Relaxed structures: P41212 Ti5Si4(001) on Fd-3m MgCu2(100)

1 cell of Ti5Si4(001) on 2 of MgCu2(100), with [010] along [001]; the film is strained by +3.9% and +3.9% in the plane and −1.7% along its normal. The learned potential PET-MAD placed the film on the substrate, for up to three pairs of terminations. DFT then relaxed up to 6 Å on each side of the interface, with the rest of the substrate held and the rest of the film rigid, and the same atoms of each slab alone.

The strained slab of P41212 Ti5Si4(001) alone (16 Si and 20 Ti atoms), relaxed in r2SCAN+rVV10:
36
Lattice="4.9071 4.9071 0 -4.9071 4.9071 0 0 0 25.6" pbc="T T F"
Ti -0.399 4.881 7.201
Si 0.926 2.726 7.63
Ti -3.76 4.782 7.812
Si 0.967 7.01 7.952
Ti -1.55 7.247 8.471
Ti -1.473 2.389 8.58
Si 3.933 4.833 9.164
Si -1.788 4.86 9.303
Ti 0.946 4.851 9.593
Ti 1.01 1.614 10.028
Ti 1.061 8.329 10.467
Si 2.948 3.334 10.789
Si -0.965 3.349 11.006
Ti 3.528 5.808 11.503
Ti -1.422 5.853 11.609
Si 1.028 6.249 12.067
Si -3.878 5.311 12.29
Ti 1.055 3.337 12.657
Ti -0.691 8.251 13.045
Ti -2.399 3.329 13.424
Si 2.523 5.316 13.773
Si -2.394 6.232 14.007
Ti 0.016 0.918 14.55
Ti 0.053 5.856 14.49
Si -0.396 3.353 15.105
Si 0.604 8.244 15.264
Ti 2.523 3.453 15.57
Ti 2.528 6.535 16.001
Ti -2.362 4.82 16.51
Si 0.459 4.855 16.815
Si 4.605 4.852 16.891
Ti 0.038 2.385 17.499
Ti 0.125 7.253 17.569
Si -2.379 7.09 17.933
Ti 2.515 4.771 18.244
Si -2.362 2.567 18.373

The interface (28 Cu, 14 Mg, 16 Si and 20 Ti atoms), relaxed in r2SCAN+rVV10:
78
Lattice="4.9071 4.9071 0 -4.9071 4.9071 0 0 0 36" pbc="T T F"
Mg -2.454 4.9 6.506
Mg 2.453 4.9 6.506
Cu 0.003 1.243 7.269
Cu 0.002 3.662 7.268
Cu 0.003 6.15 7.269
Cu 0.002 8.569 7.268
Mg -2.457 7.356 8.143
Mg 2.45 7.356 8.143
Cu -3.684 4.904 8.98
Cu -1.228 4.904 8.972
Cu 1.223 4.904 8.98
Cu 3.679 4.904 8.972
Mg -0.003 2.452 9.851
Mg -0.003 7.359 9.851
Cu -2.453 3.681 10.701
Cu 2.454 3.681 10.701
Cu -2.453 6.128 10.702
Cu 2.455 6.128 10.702
Mg -0.002 4.906 11.566
Mg 4.905 4.906 11.566
Cu -1.227 2.454 12.409
Cu 1.227 2.454 12.409
Cu -1.227 7.361 12.409
Cu 1.227 7.361 12.409
Mg -2.474 4.903 13.281
Mg 2.444 4.909 13.254
Cu 0.021 1.206 14.132
Cu 0.013 3.693 14.128
Cu -0.037 6.098 14.114
Cu -0.016 8.603 14.154
Mg -2.466 2.472 14.891
Mg 2.434 2.456 14.886
Cu 3.579 4.929 15.84
Cu -1.298 4.883 15.889
Cu 1.196 4.971 15.971
Cu -3.79 4.797 16.109
Mg 0.199 2.506 16.53
Mg -0.222 7.299 16.543
Cu 2.328 6.724 17.364
Cu 2.511 3.696 17.762
Cu -2.546 6.026 17.793
Si -1.53 3.883 18.029
Cu 4.26 5.532 18.089
Ti 0.558 5.439 18.684
Ti 0.834 8.638 18.784
Si -1.297 7.189 19.448
Ti 0.607 2.475 19.464
Si -2.216 2.222 19.803
Ti 3.034 4.663 20.282
Ti -1.826 4.752 20.41
Si -4.271 5.211 20.921
Si 0.639 4.382 21.089
Ti 0.617 7.219 21.408
Ti -2.574 7.225 21.811
Ti -0.827 2.294 22.22
Si 4.047 4.268 22.598
Si -0.855 5.258 22.804
Ti -3.299 4.842 23.3
Ti 1.654 4.804 23.366
Si 2.034 7.255 23.872
Si 1.079 2.343 24.072
Ti -0.868 7.286 24.445
Ti 4.044 5.549 24.827
Ti -0.886 3.815 25.225
Si -3.782 3.848 25.588
Si 2.019 3.843 25.758
Ti 1.634 6.298 26.294
Ti -3.313 6.242 26.371
Si -0.865 5.843 26.892
Si -0.875 1.918 27.075
Ti -0.795 8.754 27.322
Ti -2.537 3.859 27.866
Ti 0.641 3.906 28.08
Si 0.577 6.787 28.649
Si 0.569 0.893 28.747
Ti -1.925 6.351 29.192
Ti 2.949 6.251 29.272
Si 2.746 3.847 29.547

The strained slab of P41212 Ti5Si4(001) alone (16 Si and 20 Ti atoms), relaxed in r2SCAN+rVV10:
36
Lattice="4.9071 4.9071 0 -4.9071 4.9071 0 0 0 25.6" pbc="T T F"
Si -1.519 3.79 7.095
Ti 0.569 5.508 7.824
Ti 0.792 8.541 7.769
Si -1.285 7.163 8.441
Ti 0.435 2.526 8.491
Si 2.685 7.077 8.726
Ti 3.037 4.622 9.242
Ti -1.849 4.732 9.443
Si -4.298 5.195 9.841
Si 0.645 4.381 10.099
Ti 0.671 7.2 10.413
Ti 2.298 2.304 10.752
Ti -0.845 2.297 11.197
Si 4.032 4.249 11.56
Si -0.857 5.239 11.812
Ti -3.315 4.827 12.252
Ti 1.655 4.796 12.356
Si 2.037 7.245 12.847
Si 1.082 2.333 13.047
Ti -0.865 7.276 13.42
Ti 4.047 5.539 13.802
Ti -0.883 3.805 14.2
Si -3.779 3.838 14.563
Si 2.022 3.833 14.733
Ti -3.31 6.232 15.346
Ti 1.637 6.287 15.269
Si -0.861 5.833 15.867
Si -0.872 1.907 16.05
Ti -0.792 8.743 16.297
Ti -2.534 3.849 16.841
Ti 0.644 3.896 17.055
Si 0.58 6.777 17.624
Si 0.572 0.883 17.721
Ti 2.952 6.241 18.247
Ti -1.922 6.341 18.167
Si 2.749 3.837 18.521

The interface (28 Cu, 14 Mg, 16 Si and 20 Ti atoms), relaxed in r2SCAN+rVV10:
78
Lattice="4.9071 4.9071 0 -4.9071 4.9071 0 0 0 38.4" pbc="T T F"
Mg -2.454 4.9 7.643
Mg 2.453 4.9 7.643
Cu 0.003 1.243 8.406
Cu 0.002 3.662 8.405
Cu 0.003 6.15 8.406
Cu 0.002 8.569 8.405
Mg -2.457 7.356 9.28
Mg 2.45 7.356 9.28
Cu -3.684 4.904 10.117
Cu -1.228 4.904 10.109
Cu 1.223 4.904 10.117
Cu 3.679 4.904 10.109
Mg -0.003 2.452 10.988
Mg -0.003 7.359 10.988
Cu -2.453 3.681 11.838
Cu 2.454 3.681 11.838
Cu -2.453 6.128 11.839
Cu 2.455 6.128 11.839
Mg -0.002 4.906 12.703
Mg 4.905 4.906 12.703
Cu -1.227 2.454 13.546
Cu 1.227 2.454 13.546
Cu -1.227 7.361 13.546
Cu 1.227 7.361 13.546
Mg -2.472 4.901 14.377
Mg 2.465 4.932 14.413
Cu 0.036 3.698 15.23
Cu 0.005 1.199 15.312
Cu 0.024 6.113 15.27
Cu -0.031 8.602 15.316
Mg -2.422 2.446 16.025
Mg 2.475 2.485 15.952
Cu -1.244 4.833 16.975
Cu -3.646 4.825 17.076
Cu 1.253 4.918 17.103
Cu 3.692 4.979 17.268
Mg 0.1 2.565 17.691
Mg 0.006 7.213 17.691
Cu -2.459 6.516 18.336
Cu -2.485 3.111 18.578
Cu 2.171 4.149 19.255
Cu 0.256 9.242 19.346
Ti -0.911 4.803 19.585
Si 3.611 6.158 19.595
Si -1.218 7.296 20.168
Ti 1.164 1.894 20.509
Ti 1.225 6.742 20.539
Si -3.098 4.335 21.105
Si 0.855 4.306 21.281
Ti 3.685 4.395 21.713
Ti -1.187 2.633 21.932
Ti -1.218 5.787 22.434
Si 0.778 0.916 22.798
Si 1.721 5.822 22.978
Ti 1.347 8.271 23.462
Ti 1.293 3.311 23.567
Si -1.154 7.836 24.053
Si -1.156 3.847 24.236
Ti 3.754 5.834 24.614
Ti -2.875 5.829 25.016
Ti 0.319 5.843 25.391
Si 0.338 8.765 25.764
Si 0.327 2.931 25.971
Ti 2.77 3.318 26.429
Ti -2.169 3.365 26.541
Si 2.344 5.831 27.036
Si -1.598 5.846 27.248
Ti 0.359 0.853 27.59
Ti 0.35 7.542 28.008
Ti 0.398 4.356 28.424
Si 3.191 4.307 28.725
Si -2.554 4.325 28.887
Ti 2.852 6.768 29.451
Ti -2.006 6.843 29.56
Si 0.421 2.189 30.039
Ti 0.227 9.323 30.251
Si 0.457 6.441 30.365
Ti 1.824 4.308 30.825

The strained slab of P41212 Ti5Si4(001) alone (16 Si and 20 Ti atoms), relaxed in r2SCAN+rVV10:
36
Lattice="4.9071 4.9071 0 -4.9071 4.9071 0 0 0 25.6" pbc="T T F"
Si -1.148 1.706 7.137
Ti -1.123 4.362 7.32
Si -1.137 6.943 7.644
Ti 1.249 1.917 7.996
Ti 1.374 6.781 8.059
Si -3.226 4.325 8.685
Si 0.943 4.323 8.782
Ti 3.718 4.334 9.073
Ti -1.164 2.663 9.573
Ti -1.114 5.693 10.064
Si 0.764 0.919 10.317
Si 1.761 5.81 10.489
Ti 1.354 8.25 11.044
Ti 1.312 3.305 11.109
Si -1.144 7.844 11.564
Si -1.146 3.832 11.833
Ti 3.766 5.822 12.155
Ti -2.868 5.818 12.567
Ti 0.327 5.832 12.942
Si 0.345 8.754 13.315
Si 0.334 2.92 13.522
Ti 2.777 3.306 13.981
Ti -2.161 3.354 14.092
Si 2.351 5.82 14.587
Si -1.591 5.834 14.8
Ti 0.366 0.842 15.142
Ti 0.357 7.53 15.559
Ti 0.405 4.344 15.975
Si 3.198 4.295 16.276
Si -2.547 4.314 16.439
Ti 2.859 6.757 17.002
Ti -1.999 6.832 17.111
Si 0.428 2.178 17.59
Ti 0.234 9.312 17.802
Si 0.464 6.429 17.917
Ti 1.831 4.297 18.376
